Relaxed surfaces of Ag2HgSiTeS3 (Cm)

Miller indices refer to the conventional cell with roughly a = 8.4 Å, b = 8.2 Å, c = 7.2 Å, beta = 124.7°. A slab's termination, or an adsorbate's site, needn't be the most stable one. Unless it was free, the lattice is the bulk crystal's, which may come from another functional.

A (010) slab with CO added as an adsorbate (6 Ag, 1 C, 3 Hg, 1 O, 9 S, 3 Si and 3 Te atoms), relaxed in r2SCAN+rVV10 with the first 14 atoms held:
26
Lattice="7.0651 0 0 -2.4472 6.8134 0 0 0 25.7265" pbc="T T F"
S 4.915 4.391 5.825
Ag 2.695 4.113 6.504
Te 6.331 1.179 7.369
Si -1.287 3.688 7.56
S 0.713 4.506 7.721
Hg 4.021 0.143 8.156
Ag 2.318 3.299 9.299
S 4.705 4.204 9.378
S 2.291 0.843 9.895
Ag 4.541 6.676 10.033
Si 3.441 0.302 11.613
S 5.425 1.054 11.613
Hg -1.142 3.628 11.613
Te 1.392 4.615 11.613
S 2.261 0.913 13.302
Ag 6.804 0.032 13.588
S 4.678 4.294 13.771
Ag 2.236 3.445 13.999
Hg 3.884 0.066 15.088
Si 5.674 3.812 15.623
S 0.689 4.496 15.764
Te 6.104 1.287 16
Ag 2.604 3.158 16.896
S 4.554 4.622 17.16
C 2.215 1.352 17.84
O 2.128 0.471 18.54

A (010) slab (6 Ag, 3 Hg, 9 S, 3 Si and 3 Te atoms), relaxed in r2SCAN+rVV10 with the first 14 atoms held:
24
Lattice="7.0651 0 0 -2.4472 6.8134 0 0 0 25.7265" pbc="T T F"
S 4.915 4.391 5.825
Ag 2.695 4.113 6.504
Te 6.331 1.179 7.369
Si -1.287 3.688 7.56
S 0.713 4.506 7.721
Hg 4.021 0.143 8.156
Ag 2.318 3.299 9.299
S 4.705 4.204 9.378
S 2.291 0.843 9.895
Ag 4.541 6.676 10.033
Si 3.441 0.302 11.613
S 5.425 1.054 11.613
Hg -1.142 3.628 11.613
Te 1.392 4.615 11.613
S 2.222 0.886 13.281
Ag 6.755 0.045 13.642
Ag 2.359 3.329 13.931
S 4.712 4.311 13.854
Hg 3.91 0.285 15.067
S 0.72 4.571 15.472
Si -1.309 3.846 15.691
Te 6.156 1.32 16.069
Ag 2.702 4.305 16.72
S 4.92 4.655 17.397
